Relaxed crystal structures

Li4Ti5V3O16 (Cm), relaxed in r2SCAN+U:
{"group": "Cm", "cell": {"a": 10.188, "b": 5.872, "c": 9.498, "beta": 89.91}, "sites": [["Li", "2a", 0, 0, 0], ["Li", "2a", 0.0075, 0, 0.5005], ["Li", "2a", 0.3364, 0, 0.5958], ["Li", "2a", 0.6677, 0, 0.0987], ["Ti", "2a", 0.1759, 0, 0.2701], ["Ti", "2a", 0.3465, 0, 1], ["Ti", "2a", 0.6736, 0, 0.4976], ["Ti", "4b", 0.0943, 0.2546, 0.776], ["V", "2a", 0.8284, 0, 0.7826], ["V", "4b", 0.4179, 0.2423, 0.2823], ["O", "2a", 0.0046, 0, 0.1863], ["O", "2a", 0.006, 0, 0.6876], ["O", "2a", 0.1709, 0, 0.8953], ["O", "2a", 0.3316, 0, 0.3906], ["O", "2a", 0.4815, 0, 0.1521], ["O", "2a", 0.5231, 0, 0.6568], ["O", "2a", 0.6594, 0, 0.8941], ["O", "2a", 0.8382, 0, 0.4012], ["O", "4b", 0.0896, 0.2521, 0.3976], ["O", "4b", 0.238, 0.2736, 0.6475], ["O", "4b", 0.2589, 0.2192, 0.1527], ["O", "4b", 0.4218, 0.2447, 0.9004]]}

Li4Ti5V3O16 (P2/m), relaxed in r2SCAN+U:
{"group": "P2/m", "cell": {"a": 5.89, "b": 5.924, "c": 8.442, "beta": 89.74}, "sites": [["V", "1a", 0, 0, 0], ["V", "1d", 0.5, 0, 0], ["V", "1f", 0, 0.5, 0.5], ["Ti", "1h", 0.5, 0.5, 0.5], ["Ti", "4o", 0.7545, 0.2477, 0.2426], ["Li", "2m", 0.2538, 0, 0.3793], ["Li", "2n", 0.2512, 0.5, 0.1227], ["O", "2m", 0.531, 0, 0.2453], ["O", "2m", 0.9731, 0, 0.2468], ["O", "2n", 0.5238, 0.5, 0.2658], ["O", "2n", 0.9709, 0.5, 0.2559], ["O", "4o", 0.2536, 0.2782, 0.5137], ["O", "4o", 0.2551, 0.2361, 0.9814]]}

Li3Ti2V3O10 (P1), relaxed in r2SCAN+U:
{"group": "P1", "cell": {"a": 5.041, "b": 5.158, "c": 7.713, "alpha": 73.07, "beta": 73.51, "gamma": 78.63}, "sites": [["Li", "1a", 0.048, 0.99, 0.97], ["Li", "1a", 0.5047, 0.696, 0.0899], ["Li", "1a", 0.5408, 0.2668, 0.8882], ["Ti", "1a", 0.032, 0.3664, 0.1779], ["Ti", "1a", 1.0056, 0.5993, 0.7935], ["V", "1a", 0.5196, 0.4773, 0.4882], ["V", "1a", 0.0429, 0.1736, 0.5883], ["V", "1a", 0.9988, 0.7895, 0.3814], ["O", "1a", 0.2139, 0.0173, 0.1559], ["O", "1a", 0.8283, 0.9471, 0.8159], ["O", "1a", 0.2387, 0.7958, 0.5464], ["O", "1a", 0.8018, 0.1622, 0.4261], ["O", "1a", 0.2386, 0.5905, 0.9618], ["O", "1a", 0.8016, 0.375, 0.0106], ["O", "1a", 0.2465, 0.4289, 0.3444], ["O", "1a", 0.7942, 0.5317, 0.6288], ["O", "1a", 0.2782, 0.2704, 0.7187], ["O", "1a", 0.7587, 0.6842, 0.2602]]}
